Relaxed structures: Fm-3m MnSe(100) on Fd-3m Ge(100)

1 cell of MnSe(100) on 2 of Ge(100), with [011] along [011]; the film is strained by +4.9% and +4.8% in the plane and −2.3% along its normal. The learned potential PET-MAD placed the film on the substrate, for up to three pairs of terminations. DFT then relaxed up to 6 Å on each side of the interface, with the rest of the substrate held and the rest of the film rigid, and the same atoms of each slab alone.

The strained slab of Fm-3m MnSe(100) alone (18 Mn and 18 Se atoms), relaxed in r2SCAN+rVV10:
36
Lattice="4.0008 0 0 0 8.0016 0 0 0 34.56" pbc="T T F"
Se 2.472 2.732 6.645
Se 1.514 6.732 6.644
Mn 3.504 0.321 6.951
Mn 0.482 4.322 6.952
Mn 2.101 2.718 9.315
Mn 1.888 6.719 9.314
Se 3.981 0.717 9.43
Se 0.005 4.719 9.43
Mn 3.995 0.668 12.022
Se 1.995 2.669 12.022
Mn 3.995 4.669 12.022
Se 1.995 6.67 12.022
Se 3.995 0.673 14.659
Mn 1.995 2.674 14.659
Se 3.995 4.674 14.659
Mn 1.995 6.675 14.659
Mn 3.995 0.678 17.295
Se 1.995 2.679 17.295
Mn 3.995 4.679 17.295
Se 1.995 6.679 17.295
Se 3.995 0.683 19.932
Mn 1.995 2.683 19.932
Se 3.995 4.684 19.932
Mn 1.995 6.684 19.932
Mn 3.995 0.688 22.568
Se 1.995 2.688 22.568
Mn 3.995 4.689 22.568
Se 1.995 6.689 22.568
Se 3.995 0.682 25.204
Se 3.994 4.683 25.208
Mn 1.995 2.688 25.298
Mn 1.993 6.691 25.298
Mn 3.995 0.693 27.79
Mn 4 4.694 27.795
Se 1.988 2.683 27.989
Se 1.993 6.682 27.989
